Relaxed structures from a DFT study of these cases:
- a 2-atom Au cluster on graphene
- a single Au adatom on graphene
- a 3-atom Au cluster on graphene
- a 4-atom Au cluster on graphene
- a 5-atom Au cluster on graphene
- a 6-atom Au cluster on graphene

They can include metastable forms and reference structures, such as a clean host or a free molecule. Learned potentials proposed many of the starting structures, and made any amorphous part.

A slab (AuC50, net moment 1 μB), relaxed in r2SCAN+rVV10:
51
Lattice="12.2745 0 0 6.1372 10.63 0 0 0 18.5" pbc="T T F"
C 4.91 0 2.012
C 7.364 -0.001 1.984
C 9.819 -0.001 1.985
C 12.273 0 2.015
C 1.227 0.714 2.022
C 3.685 0.713 2.02
C 6.137 0.709 1.991
C 8.593 0.709 1.982
C 11.048 0.708 1.994
C 3.683 2.128 1.994
C 6.136 2.126 1.984
C 8.591 2.126 1.983
C 11.047 2.126 1.987
C 13.501 2.128 1.996
C 2.456 2.836 1.992
C 4.911 2.836 1.984
C 7.365 2.836 1.982
C 9.82 2.835 1.984
C 12.274 2.836 1.986
C 2.454 4.252 1.983
C 4.909 4.252 1.98
C 7.363 4.252 1.986
C 9.819 4.251 1.987
C 12.274 4.252 1.982
C 3.683 4.961 1.98
C 6.137 4.961 1.984
C 8.593 4.962 1.994
C 11.048 4.96 1.986
C 13.503 4.962 1.982
C 6.135 6.377 1.993
C 8.591 6.376 2.015
C 11.048 6.375 1.996
C 13.502 6.378 1.983
C 15.955 6.378 1.981
C 4.909 7.086 1.989
C 7.363 7.084 2.019
C 9.823 7.083 2.022
C 12.276 7.086 1.992
C 14.73 7.087 1.98
C 12.276 8.503 1.995
C 14.728 8.504 1.98
C 17.182 8.503 1.993
C 6.134 9.212 2.019
C 11.052 9.212 2.02
C 13.503 9.213 1.983
C 15.957 9.213 1.984
C 2.454 0.013 2.063
C 7.353 8.497 2.058
C 9.83 8.497 2.062
C 8.592 9.213 2.152
Au 8.627 9.235 4.485

A slab (AuC50, net moment 1 μB), relaxed in r2SCAN+rVV10:
51
Lattice="12.2745 0 0 6.1372 10.63 0 0 0 18.5" pbc="T T F"
C -0.001 0 1.988
C 2.451 0 2.015
C 7.369 0.001 2.014
C 9.821 0 1.987
C 1.225 0.709 1.995
C 8.594 0.71 1.995
C 11.047 0.709 1.985
C 1.227 2.126 1.993
C 3.68 2.129 2.014
C 6.14 2.129 2.014
C 8.593 2.127 1.993
C 11.047 2.126 1.986
C 2.453 2.836 1.994
C 4.91 2.836 2.008
C 7.367 2.836 1.994
C 9.82 2.835 1.987
C 12.274 2.835 1.987
C 2.455 4.253 1.987
C 4.91 4.252 1.993
C 7.365 4.253 1.987
C 9.82 4.252 1.986
C 12.274 4.252 1.986
C 3.682 4.961 1.988
C 6.138 4.961 1.988
C 8.592 4.96 1.985
C 11.047 4.96 1.987
C 13.502 4.961 1.985
C 3.682 6.378 1.987
C 6.137 6.378 1.987
C 8.591 6.377 1.987
C 11.047 6.377 1.993
C 13.503 6.377 1.987
C 4.91 7.087 1.987
C 7.365 7.086 1.989
C 9.819 7.084 1.994
C 12.275 7.084 1.994
C 14.729 7.086 1.988
C 4.91 8.504 1.988
C 7.365 8.504 1.994
C 9.818 8.5 2.014
C 12.276 8.5 2.014
C 14.729 8.504 1.994
C 6.137 9.213 1.989
C 8.591 9.212 2.009
C 13.503 9.212 2.009
C 15.957 9.213 1.989
C 4.91 0 2.135
C 3.672 0.715 2.05
C 6.148 0.715 2.052
C 11.047 9.2 2.051
Au 4.921 0.001 4.486

A slab (AuC50, net moment 1 μB), relaxed in r2SCAN+rVV10:
51
Lattice="12.2745 0 0 6.1372 10.63 0 0 0 18.5" pbc="T T F"
C 0 0 1.987
C 2.455 0 1.985
C 4.91 0 1.988
C 7.365 0.002 1.996
C 9.82 0.002 1.995
C 1.227 0.709 1.984
C 3.682 0.709 1.985
C 6.136 0.709 1.987
C 8.592 0.71 1.992
C 11.047 0.709 1.985
C 1.227 2.126 1.987
C 3.683 2.126 1.988
C 6.138 2.126 1.983
C 8.592 2.127 1.984
C 11.047 2.126 1.982
C 2.455 2.835 1.994
C 4.91 2.834 1.986
C 7.365 2.835 1.983
C 9.819 2.835 1.982
C 12.274 2.834 1.985
C 2.455 4.251 2.013
C 4.912 4.251 1.995
C 7.365 4.252 1.984
C 9.819 4.252 1.983
C 12.273 4.251 1.994
C 3.685 4.957 2.018
C 6.138 4.96 1.992
C 8.592 4.96 1.982
C 11.046 4.96 1.991
C 13.499 4.957 2.018
C 6.14 6.377 1.995
C 8.592 6.378 1.982
C 11.045 6.377 1.994
C 4.914 7.086 2.018
C 7.365 7.086 1.985
C 9.818 7.086 1.985
C 12.27 7.086 2.018
C 4.911 8.505 2.012
C 7.365 8.504 1.987
C 9.819 8.504 1.987
C 12.274 8.505 2.013
C 6.136 9.212 1.993
C 8.592 9.212 1.985
C 11.047 9.212 1.994
C 13.5 9.216 2.018
C 15.958 9.216 2.018
C 3.693 6.372 2.056
C 13.491 6.372 2.055
C 14.729 7.086 2.138
C 14.729 8.517 2.056
Au 14.743 7.092 4.499

A slab (AuC50, net moment 1 μB), relaxed in PBEsol:
51
Lattice="12.294 0 0 6.147 10.6469 0 0 0 18.5294" pbc="T T F"
C -0.001 0 1.98
C 2.454 0.001 2.032
C 7.381 0.001 2.035
C 9.836 0 1.981
C 1.227 0.711 1.994
C 8.608 0.711 1.996
C 11.065 0.71 1.974
C 3.685 2.133 2.032
C 6.15 2.133 2.033
C 8.607 2.13 1.99
C 11.065 2.13 1.973
C 13.522 2.13 1.988
C 2.456 2.841 1.994
C 4.918 2.841 2.025
C 7.379 2.841 1.995
C 9.836 2.84 1.976
C 12.293 2.84 1.975
C 4.918 4.258 1.994
C 7.377 4.26 1.98
C 9.835 4.259 1.973
C 12.294 4.259 1.974
C 14.752 4.26 1.98
C 3.688 4.969 1.984
C 6.148 4.969 1.983
C 8.606 4.968 1.974
C 11.065 4.968 1.976
C 13.523 4.968 1.975
C 3.688 6.388 1.98
C 6.147 6.388 1.979
C 8.605 6.387 1.98
C 11.065 6.386 1.99
C 13.524 6.387 1.982
C 4.918 7.098 1.98
C 7.377 7.097 1.983
C 9.835 7.095 1.995
C 12.294 7.095 1.997
C 14.752 7.097 1.985
C 4.918 8.518 1.98
C 7.377 8.518 1.994
C 9.834 8.513 2.033
C 12.295 8.513 2.035
C 14.752 8.518 1.997
C 6.147 9.228 1.983
C 8.604 9.226 2.024
C 13.525 9.226 2.028
C 15.983 9.228 1.985
C 3.674 0.718 2.09
C 6.161 0.718 2.091
C 11.065 9.211 2.091
C 4.918 0 2.215
Au 4.896 0.006 4.463

A slab (AuC50, net moment 1 μB), relaxed in rev-vdW-DF2:
51
Lattice="12.3195 0 0 6.1598 10.669 0 0 0 18.5679" pbc="T T F"
C -0.001 0 1.991
C 2.46 0.001 2.028
C 7.395 0.001 2.026
C 9.857 0 1.99
C 1.23 0.712 2.001
C 8.625 0.712 2
C 11.088 0.711 1.987
C 3.693 2.136 2.027
C 6.162 2.136 2.026
C 8.624 2.134 1.997
C 11.087 2.134 1.987
C 13.55 2.134 1.998
C 2.462 2.846 2
C 4.928 2.846 2.021
C 7.393 2.846 2
C 9.856 2.845 1.988
C 12.319 2.845 1.989
C 2.463 4.268 1.991
C 4.928 4.266 2
C 7.392 4.268 1.99
C 9.856 4.268 1.987
C 12.319 4.268 1.987
C 3.695 4.979 1.993
C 6.16 4.979 1.993
C 8.624 4.979 1.987
C 11.088 4.978 1.989
C 13.551 4.979 1.987
C 3.696 6.401 1.99
C 6.16 6.401 1.99
C 8.623 6.401 1.991
C 11.088 6.401 1.998
C 13.552 6.401 1.99
C 4.928 7.113 1.991
C 7.392 7.112 1.993
C 9.856 7.111 2.001
C 12.32 7.111 2
C 14.783 7.112 1.993
C 4.928 8.535 1.99
C 7.393 8.536 2.001
C 9.855 8.532 2.027
C 12.32 8.532 2.027
C 14.783 8.536 2
C 6.16 9.247 1.993
C 8.623 9.246 2.022
C 13.553 9.246 2.021
C 16.016 9.247 1.993
C 3.685 0.718 2.074
C 6.171 0.718 2.073
C 11.088 9.234 2.073
C 4.928 0 2.176
Au 11.083 10.664 4.552

A slab (Au2C50), relaxed in r2SCAN+rVV10:
52
Lattice="12.2745 0 0 6.1372 10.63 0 0 0 18.5" pbc="T T F"
C 0.001 0 1.99
C 2.454 0 1.985
C 4.907 0 1.992
C 7.361 0.003 2.015
C 9.822 0.003 2.013
C 1.229 0.71 1.988
C 3.682 0.71 1.989
C 6.136 0.711 1.997
C 8.593 0.71 2.01
C 11.05 0.711 1.995
C 1.226 2.126 1.992
C 3.681 2.126 1.993
C 6.136 2.126 1.991
C 8.591 2.124 1.995
C 11.046 2.126 1.99
C 2.455 2.836 1.998
C 4.911 2.835 1.991
C 7.365 2.835 1.99
C 9.82 2.835 1.989
C 12.275 2.835 1.99
C 2.454 4.25 2.01
C 4.91 4.25 1.993
C 7.364 4.251 1.984
C 9.819 4.251 1.984
C 12.272 4.25 1.993
C 3.685 4.959 2.01
C 6.138 4.96 1.987
C 8.593 4.961 1.981
C 11.047 4.96 1.987
C 13.501 4.958 2.01
C 3.689 6.371 2.031
C 6.138 6.377 1.985
C 8.592 6.377 1.976
C 11.045 6.377 1.985
C 13.494 6.371 2.03
C 4.913 7.086 2.004
C 7.367 7.087 1.978
C 9.82 7.087 1.978
C 12.273 7.086 2.004
C 4.914 8.504 2.006
C 7.365 8.503 1.979
C 9.818 8.504 1.979
C 12.269 8.505 2.009
C 6.141 9.214 1.988
C 8.593 9.214 1.979
C 11.045 9.214 1.99
C 13.491 9.22 2.043
C 15.969 9.22 2.04
C 14.73 7.077 2.085
C 14.729 8.509 2.104
Au 14.726 8.114 4.368
Au 14.736 8.116 6.843

A slab (Au2C50), relaxed in r2SCAN+rVV10:
52
Lattice="12.2745 0 0 6.1372 10.63 0 0 0 18.5" pbc="T T F"
C 9.82 0 1.994
C 12.272 -0.001 2.006
C 1.22 0.71 2.022
C 6.143 0.709 2.015
C 8.593 0.709 1.993
C 11.046 0.709 1.994
C 3.683 2.14 2.041
C 6.138 2.127 2.006
C 8.592 2.126 1.99
C 11.046 2.126 1.989
C 13.5 2.127 2.003
C 2.453 2.84 2.009
C 4.912 2.84 2.012
C 7.365 2.835 1.992
C 9.819 2.834 1.985
C 12.274 2.835 1.988
C 4.91 4.255 1.995
C 7.364 4.252 1.987
C 9.819 4.252 1.982
C 12.274 4.252 1.982
C 14.729 4.255 1.992
C 3.682 4.962 1.993
C 6.138 4.962 1.989
C 8.592 4.96 1.984
C 11.047 4.96 1.98
C 13.501 4.962 1.983
C 3.682 6.379 1.991
C 6.137 6.378 1.989
C 8.592 6.378 1.985
C 11.047 6.377 1.981
C 13.502 6.378 1.983
C 4.91 7.087 1.993
C 7.364 7.085 1.991
C 9.82 7.086 1.986
C 12.275 7.085 1.984
C 14.73 7.087 1.989
C 4.91 8.504 1.998
C 7.363 8.502 2.004
C 9.819 8.501 2.001
C 12.276 8.502 1.994
C 14.73 8.504 1.994
C 6.136 9.212 2.006
C 8.59 9.206 2.02
C 11.05 9.208 2.01
C 13.503 9.212 1.998
C 15.957 9.213 1.996
C 11.058 10.624 2.046
C 13.505 10.629 2.001
C 3.684 0.711 2.095
C 8.582 10.624 2.063
Au 3.56 0.588 4.368
Au 3.55 0.515 6.842

A slab (Au2C50), relaxed in r2SCAN+rVV10:
52
Lattice="12.2745 0 0 6.1372 10.63 0 0 0 18.5" pbc="T T F"
C 4.912 -0.001 1.985
C 7.365 0 1.972
C 9.818 -0.001 1.985
C 3.686 0.707 2.008
C 6.138 0.709 1.974
C 8.591 0.709 1.974
C 11.044 0.707 2.008
C 3.686 2.128 2.007
C 6.138 2.126 1.973
C 8.591 2.126 1.974
C 11.043 2.128 2.008
C 2.466 2.842 2.042
C 4.912 2.836 1.984
C 7.365 2.835 1.972
C 9.817 2.836 1.985
C 12.264 2.842 2.042
C 2.458 4.255 2.014
C 4.911 4.253 1.986
C 7.365 4.253 1.978
C 9.819 4.253 1.987
C 12.272 4.255 2.014
C 3.684 4.962 1.993
C 6.138 4.962 1.983
C 8.591 4.962 1.983
C 11.045 4.962 1.994
C 13.502 4.962 2.012
C 3.683 6.378 1.988
C 6.137 6.378 1.989
C 8.592 6.378 1.989
C 11.047 6.379 1.988
C 13.502 6.377 1.996
C 4.909 7.086 1.988
C 7.365 7.088 1.996
C 9.82 7.086 1.989
C 12.274 7.086 1.989
C 14.73 7.086 1.989
C 4.908 8.502 1.994
C 7.365 8.503 2.013
C 9.822 8.502 1.994
C 12.275 8.503 1.983
C 14.729 8.503 1.983
C 6.135 9.21 2.015
C 8.595 9.21 2.015
C 11.048 9.211 1.987
C 13.502 9.212 1.978
C 15.956 9.212 1.987
C 8.603 10.623 2.043
C 18.401 10.623 2.043
C 1.228 0.7 2.113
C 13.502 2.134 2.113
Au 1.229 1.421 4.348
Au 1.234 1.426 6.823

A slab (Au2C50), relaxed in r2SCAN+rVV10:
52
Lattice="12.2745 0 0 6.1372 10.63 0 0 0 18.5" pbc="T T F"
C 0 -0.001 1.997
C 2.455 0 1.99
C 4.91 0 1.989
C 7.365 0 1.989
C 9.819 0 1.989
C 1.228 0.708 1.991
C 3.682 0.708 1.99
C 6.137 0.71 1.996
C 8.592 0.708 1.989
C 11.047 0.708 1.99
C 1.227 2.125 1.985
C 3.68 2.124 1.996
C 6.137 2.125 2.013
C 8.595 2.124 1.994
C 11.048 2.125 1.984
C 2.454 2.834 1.989
C 4.907 2.832 2.016
C 7.367 2.832 2.015
C 9.821 2.834 1.987
C 12.274 2.834 1.98
C 4.899 4.245 2.043
C 7.376 4.245 2.041
C 9.822 4.251 1.984
C 12.274 4.252 1.973
C 14.727 4.251 1.987
C 3.678 4.959 2.008
C 8.596 4.959 2.006
C 11.048 4.961 1.973
C 13.501 4.961 1.975
C 8.595 6.38 2.005
C 11.048 6.378 1.973
C 13.501 6.378 1.974
C 15.954 6.38 2.007
C 4.9 7.094 2.042
C 7.375 7.094 2.04
C 9.821 7.088 1.983
C 12.274 7.087 1.972
C 14.728 7.088 1.984
C 7.367 8.507 2.014
C 9.82 8.505 1.986
C 12.274 8.505 1.978
C 14.729 8.505 1.986
C 17.182 8.507 2.014
C 6.137 9.214 2.013
C 8.594 9.214 1.994
C 11.047 9.214 1.982
C 13.502 9.214 1.982
C 15.955 9.214 1.994
C 6.137 4.952 2.111
C 6.137 6.386 2.11
Au 6.137 5.589 4.351
Au 6.132 5.59 6.825

A slab (Au2C50), relaxed in r2SCAN+rVV10:
52
Lattice="12.2745 0 0 6.1372 10.63 0 0 0 18.5" pbc="T T F"
C 0.001 0 1.99
C 2.455 0.003 1.997
C 4.91 0.004 1.989
C 7.365 0.001 1.979
C 9.82 -0.001 1.982
C 1.227 0.71 1.991
C 3.682 0.711 1.993
C 6.138 0.71 1.98
C 8.593 0.708 1.978
C 11.048 0.707 1.986
C 1.227 2.126 1.992
C 3.682 2.128 1.99
C 6.137 2.127 1.981
C 8.592 2.125 1.981
C 11.048 2.125 1.989
C 2.454 2.835 1.994
C 4.909 2.835 1.987
C 7.364 2.833 1.982
C 9.82 2.833 1.988
C 12.275 2.833 1.995
C 7.363 4.25 1.992
C 9.82 4.249 2.005
C 12.276 4.25 2.009
C 4.909 4.252 1.99
C 14.728 4.253 1.998
C 3.682 4.96 1.993
C 6.136 4.96 1.994
C 8.589 4.956 2.009
C 11.049 4.953 2.027
C 13.502 4.961 2.008
C 3.682 6.378 1.99
C 6.135 6.377 1.997
C 8.581 6.371 2.042
C 13.504 6.378 2.007
C 4.909 7.086 1.99
C 7.36 7.085 2.014
C 12.282 7.09 2.025
C 14.731 7.087 1.992
C 4.911 8.503 1.989
C 7.364 8.504 2.008
C 9.82 8.518 2.039
C 12.277 8.506 2.001
C 14.73 8.504 1.986
C 6.138 9.212 1.994
C 8.59 9.217 2.012
C 11.049 9.218 2.006
C 13.503 9.213 1.985
C 15.958 9.212 1.984
C 11.056 6.373 2.074
C 9.816 7.09 2.097
Au 10.081 6.943 4.366
Au 10.138 6.991 6.842

A slab (Au2C50), relaxed in r2SCAN+rVV10:
52
Lattice="12.2745 0 0 6.1372 10.63 0 0 0 18.5" pbc="T T F"
C 2.455 0.003 1.997
C 4.91 0 1.986
C 7.364 0 1.981
C 9.82 0 1.985
C 12.274 0.003 1.997
C 1.228 0.71 1.996
C 3.683 0.71 1.987
C 6.137 0.708 1.98
C 8.592 0.708 1.98
C 11.046 0.71 1.987
C 1.227 2.127 1.991
C 3.682 2.126 1.985
C 6.137 2.126 1.98
C 8.592 2.125 1.979
C 11.047 2.126 1.985
C 2.455 2.835 1.99
C 4.909 2.833 1.984
C 7.365 2.834 1.981
C 9.82 2.833 1.984
C 12.275 2.835 1.99
C 7.365 4.25 1.997
C 9.822 4.25 1.996
C 2.454 4.252 1.994
C 4.908 4.25 1.996
C 12.275 4.252 1.994
C 3.681 4.96 2
C 6.135 4.955 2.013
C 8.595 4.955 2.013
C 11.048 4.96 2
C 13.502 4.961 1.994
C 11.05 6.377 2.003
C 13.502 6.378 1.993
C 15.954 6.377 2.004
C 4.904 7.088 2.021
C 9.826 7.087 2.02
C 12.276 7.087 1.994
C 14.728 7.087 1.994
C 7.365 8.518 2.043
C 9.821 8.505 2.008
C 12.275 8.504 1.991
C 14.729 8.504 1.991
C 17.183 8.505 2.008
C 6.135 9.217 2.014
C 8.595 9.217 2.014
C 11.047 9.213 1.993
C 13.502 9.213 1.986
C 15.957 9.213 1.992
C 6.127 6.372 2.056
C 8.603 6.372 2.054
C 7.365 7.088 2.097
Au 7.347 6.962 4.372
Au 7.341 6.898 6.847

A slab (Au2C50), relaxed in r2SCAN+rVV10:
52
Lattice="12.2745 0 0 6.1372 10.63 0 0 0 18.5" pbc="T T F"
C -0.002 -0.001 1.984
C 7.366 -0.001 1.986
C 9.82 0 1.973
C 1.225 0.707 2.005
C 6.14 0.707 2.006
C 8.593 0.709 1.975
C 11.046 0.709 1.974
C 6.142 2.127 2.008
C 8.593 2.126 1.976
C 11.046 2.126 1.975
C 13.498 2.127 2.007
C 2.443 2.842 2.043
C 4.922 2.842 2.042
C 7.367 2.835 1.987
C 9.82 2.835 1.975
C 12.272 2.836 1.986
C 4.913 4.255 2.014
C 7.366 4.253 1.989
C 9.82 4.253 1.982
C 12.273 4.253 1.989
C 14.726 4.255 2.014
C 3.682 4.962 2.011
C 6.14 4.962 1.995
C 8.593 4.961 1.986
C 11.046 4.962 1.986
C 13.499 4.962 1.995
C 3.682 6.377 1.995
C 6.138 6.379 1.989
C 8.592 6.378 1.992
C 11.047 6.378 1.992
C 13.501 6.379 1.989
C 4.91 7.086 1.989
C 7.365 7.086 1.99
C 9.82 7.087 1.998
C 12.274 7.086 1.99
C 14.729 7.086 1.989
C 4.909 8.503 1.982
C 7.363 8.503 1.994
C 9.82 8.503 2.012
C 12.276 8.503 1.994
C 14.73 8.503 1.983
C 6.137 9.212 1.986
C 8.59 9.21 2.013
C 11.049 9.21 2.012
C 13.502 9.212 1.988
C 15.957 9.212 1.978
C 8.583 10.623 2.037
C 11.056 10.623 2.036
C 3.682 0.699 2.101
C 3.683 2.133 2.11
Au 3.677 1.612 4.358
Au 3.655 1.62 6.832

A slab (Au2C50), relaxed in PBEsol:
52
Lattice="12.294 0 0 6.147 10.6469 0 0 0 18.5294" pbc="T T F"
C 4.92 -0.001 1.986
C 7.376 -0.001 1.966
C 9.833 -0.001 1.985
C 3.692 0.708 2.021
C 6.148 0.71 1.97
C 8.605 0.71 1.97
C 11.061 0.708 2.021
C 3.692 2.131 2.021
C 6.148 2.129 1.97
C 8.605 2.129 1.97
C 11.061 2.131 2.021
C 4.92 2.84 1.986
C 7.376 2.84 1.966
C 9.833 2.84 1.985
C 2.462 4.262 2.023
C 4.919 4.26 1.984
C 7.376 4.259 1.972
C 9.834 4.26 1.984
C 12.291 4.262 2.023
C 3.691 4.97 1.993
C 6.148 4.97 1.977
C 8.605 4.97 1.977
C 11.062 4.97 1.993
C 13.523 4.97 2.017
C 3.689 6.389 1.983
C 6.147 6.389 1.984
C 8.606 6.389 1.984
C 11.064 6.389 1.983
C 13.523 6.387 1.992
C 4.917 7.097 1.983
C 7.376 7.099 1.993
C 9.835 7.097 1.984
C 12.294 7.098 1.984
C 14.753 7.098 1.984
C 7.376 8.517 2.018
C 9.838 8.516 1.994
C 12.295 8.516 1.977
C 14.752 8.516 1.977
C 17.209 8.516 1.993
C 6.144 9.224 2.024
C 8.609 9.224 2.024
C 11.066 9.226 1.985
C 13.523 9.227 1.972
C 15.981 9.226 1.984
C 2.47 2.848 2.066
C 12.282 2.848 2.066
C 8.618 10.639 2.067
C 18.429 10.639 2.067
C 1.229 0.7 2.156
C 13.523 2.139 2.155
Au 1.231 1.423 4.335
Au 1.237 1.421 6.807

A slab (Au2C50), relaxed in rev-vdW-DF2:
52
Lattice="12.3195 0 0 6.1598 10.669 0 0 0 18.5679" pbc="T T F"
C 4.93 -0.001 1.991
C 7.392 -0.001 1.977
C 9.854 -0.001 1.991
C 3.699 0.71 2.015
C 6.161 0.711 1.979
C 8.623 0.711 1.979
C 11.084 0.71 2.015
C 3.699 2.135 2.015
C 6.161 2.134 1.979
C 8.623 2.134 1.979
C 11.084 2.135 2.015
C 4.93 2.846 1.99
C 7.392 2.846 1.977
C 9.854 2.846 1.99
C 2.466 4.271 2.022
C 4.929 4.269 1.993
C 7.392 4.268 1.984
C 9.855 4.269 1.993
C 12.317 4.27 2.023
C 3.698 4.981 2
C 6.16 4.98 1.989
C 8.623 4.98 1.989
C 11.085 4.98 2
C 13.552 4.98 2.02
C 3.696 6.402 1.994
C 6.16 6.402 1.996
C 8.624 6.402 1.996
C 11.087 6.402 1.995
C 13.551 6.4 2.002
C 4.928 7.112 1.995
C 7.392 7.114 2.003
C 9.856 7.112 1.995
C 12.319 7.112 1.995
C 14.784 7.112 1.995
C 7.392 8.534 2.021
C 9.858 8.534 2.001
C 12.32 8.534 1.989
C 14.783 8.534 1.989
C 17.245 8.534 2.001
C 6.157 9.244 2.023
C 8.626 9.244 2.023
C 11.088 9.246 1.993
C 13.551 9.246 1.984
C 16.014 9.245 1.993
C 1.232 0.703 2.131
C 13.551 2.143 2.131
C 2.474 2.852 2.053
C 12.309 2.852 2.054
C 8.634 10.662 2.054
C 18.469 10.662 2.054
Au 1.234 1.427 4.382
Au 1.241 1.434 6.88

A slab (Au3C50, net moment 1 μB), relaxed in r2SCAN+rVV10:
53
Lattice="12.2745 0 0 6.1372 10.63 0 0 0 18.5" pbc="T T F"
C -0.001 -0.001 1.993
C 1.231 0.706 1.99
C 3.684 0.707 1.978
C 6.138 0.708 1.976
C 8.591 0.708 1.976
C 11.044 0.706 1.989
C 1.24 2.116 2.018
C 3.684 2.123 1.975
C 6.136 2.125 1.968
C 8.589 2.124 1.973
C 11.033 2.117 2.016
C 2.46 2.833 1.997
C 4.911 2.834 1.969
C 7.364 2.835 1.968
C 9.816 2.833 1.994
C 2.459 4.254 2.011
C 4.911 4.251 1.973
C 7.362 4.252 1.973
C 9.814 4.255 2.012
C 3.686 4.963 1.989
C 6.137 4.963 1.974
C 8.59 4.963 1.99
C 3.683 6.379 1.996
C 6.137 6.379 1.983
C 8.59 6.379 1.996
C 11.044 6.381 2.037
C 13.505 6.38 2.036
C 4.911 7.09 1.988
C 7.364 7.089 1.988
C 9.818 7.088 2.008
C 12.276 7.088 2.036
C 14.733 7.089 2.007
C 7.365 8.505 1.989
C 9.819 8.504 1.996
C 12.274 8.502 2.01
C 14.73 8.504 1.995
C 17.183 8.505 1.989
C 6.138 9.215 1.99
C 8.594 9.212 1.986
C 11.048 9.212 1.997
C 13.503 9.212 1.996
C 15.957 9.213 1.985
C 8.594 10.628 1.981
C 11.048 10.628 1.982
C 13.5 10.628 1.982
C 15.954 10.628 1.979
C 12.275 2.824 2.104
C 12.274 4.262 2.136
C 11.035 4.969 2.063
C 13.515 4.969 2.062
Au 12.273 3.383 4.321
Au 12.245 1.236 5.864
Au 12.276 3.73 6.845

A slab (Au3C50, net moment 0.6 μB), relaxed in r2SCAN+rVV10:
53
Lattice="12.2745 0 0 6.1372 10.63 0 0 0 18.5" pbc="T T F"
C 9.819 8.504 1.95
C 8.592 9.212 1.949
C 0 -0.001 1.998
C 7.365 0 2.01
C 9.82 0 2.016
C 1.227 0.709 1.997
C 3.683 0.708 1.985
C 6.137 0.708 2.005
C 8.592 0.709 2.018
C 11.047 0.709 2.013
C 1.227 2.126 2.009
C 3.682 2.125 2.007
C 6.137 2.126 2.012
C 8.592 2.126 2.017
C 11.047 2.126 2.018
C 2.455 2.834 2.014
C 4.909 2.834 2.013
C 7.365 2.835 2.015
C 9.819 2.835 2.016
C 12.274 2.835 2.016
C 2.455 4.252 2.02
C 4.91 4.252 2.015
C 7.365 4.252 2.006
C 9.819 4.253 2.004
C 12.274 4.252 2.014
C 3.683 4.961 2.018
C 6.137 4.961 2.007
C 8.592 4.962 1.993
C 11.047 4.961 2.002
C 13.502 4.961 2.017
C 3.683 6.378 2.015
C 6.138 6.378 1.996
C 8.592 6.379 1.967
C 11.047 6.38 1.987
C 13.502 6.378 2.011
C 4.91 7.087 2.005
C 7.365 7.088 1.972
C 9.818 7.088 1.956
C 12.275 7.088 1.993
C 14.73 7.087 2.014
C 4.911 8.504 2.003
C 7.366 8.504 1.963
C 12.274 8.504 1.99
C 14.729 8.504 2.013
C 6.138 9.212 1.987
C 11.047 9.212 1.973
C 13.501 9.213 2.006
C 15.957 9.213 2.013
C 8.594 10.629 1.975
C 11.047 10.629 1.987
Au 1.789 0.003 5.063
Au 10.598 6.327 5.079
Au 9.271 8.486 5.198

A slab (Au3C50, net moment 0.6 μB), relaxed in r2SCAN+rVV10:
53
Lattice="12.2745 0 0 6.1372 10.63 0 0 0 18.5" pbc="T T F"
C 7.364 4.252 1.948
C 6.137 4.96 1.945
C 0 0 2.022
C 2.455 0 2.018
C 4.91 0.001 2.005
C 7.364 0.001 2.003
C 9.819 0.001 2.014
C 1.228 0.709 2.021
C 3.683 0.709 2.007
C 6.137 0.71 1.988
C 8.592 0.71 1.999
C 11.047 0.709 2.018
C 1.228 2.126 2.018
C 3.683 2.127 1.994
C 6.137 2.127 1.961
C 8.592 2.127 1.98
C 11.046 2.126 2.013
C 2.456 2.835 2.006
C 4.911 2.835 1.967
C 7.364 2.835 1.953
C 9.819 2.835 1.995
C 12.274 2.835 2.018
C 2.456 4.252 2.002
C 4.91 4.252 1.958
C 9.819 4.252 1.993
C 12.274 4.252 2.016
C 3.683 4.96 1.983
C 8.592 4.96 1.973
C 11.046 4.96 2.01
C 13.502 4.96 2.015
C 3.682 6.377 1.995
C 6.138 6.377 1.971
C 8.592 6.377 1.987
C 11.047 6.378 2.014
C 13.502 6.378 2.017
C 4.909 7.086 1.994
C 7.365 7.086 1.984
C 9.819 7.086 2.008
C 12.274 7.087 2.02
C 14.73 7.086 2.013
C 4.909 8.504 2.011
C 7.365 8.503 2.008
C 9.819 8.504 2.015
C 12.274 8.504 2.019
C 14.729 8.504 2.019
C 6.137 9.212 2.016
C 8.592 9.212 2.016
C 11.047 9.213 2.016
C 13.502 9.213 2.017
C 15.957 9.213 2.017
Au 5.498 6.373 5.091
Au 7.282 1.673 5.189
Au 6.662 4.125 5.195

A slab (Au3C50, net moment 1 μB), relaxed in r2SCAN+rVV10:
53
Lattice="12.2745 0 0 6.1372 10.63 0 0 0 18.5" pbc="T T F"
C 4.915 0.001 2.016
C 7.366 0 1.987
C 3.697 0.715 2.048
C 6.14 0.71 1.992
C 8.591 0.709 1.987
C 11.042 0.707 2.018
C 3.687 2.128 2.008
C 6.139 2.126 1.984
C 8.592 2.126 1.988
C 11.046 2.127 2.017
C 2.455 2.839 2.009
C 4.912 2.836 1.981
C 7.366 2.835 1.98
C 9.821 2.834 1.997
C 12.273 2.84 2.018
C 4.911 4.253 1.968
C 7.366 4.252 1.974
C 9.82 4.252 1.988
C 12.274 4.255 1.993
C 14.729 4.255 1.982
C 3.683 4.962 1.968
C 6.138 4.96 1.966
C 8.593 4.959 1.98
C 11.047 4.961 1.987
C 13.501 4.963 1.985
C 3.682 6.378 1.966
C 6.137 6.377 1.967
C 8.593 6.376 1.983
C 11.047 6.377 1.987
C 13.501 6.38 1.98
C 4.909 7.086 1.968
C 7.365 7.084 1.98
C 9.82 7.083 1.992
C 12.274 7.087 1.988
C 14.728 7.087 1.975
C 7.365 8.499 2.007
C 9.821 8.499 2.015
C 12.273 8.505 1.996
C 14.728 8.504 1.98
C 17.182 8.503 1.981
C 6.133 9.21 2.008
C 8.594 9.197 2.048
C 11.048 9.212 2.015
C 13.501 9.213 1.988
C 15.955 9.212 1.984
C 15.954 10.629 1.993
C 1.217 0.714 2.139
C 13.5 2.142 2.05
C 8.602 10.624 2.138
C 18.397 10.623 2.05
Au 1.85 0.347 4.316
Au 9.175 10.256 6.504
Au 0.752 1.008 6.563
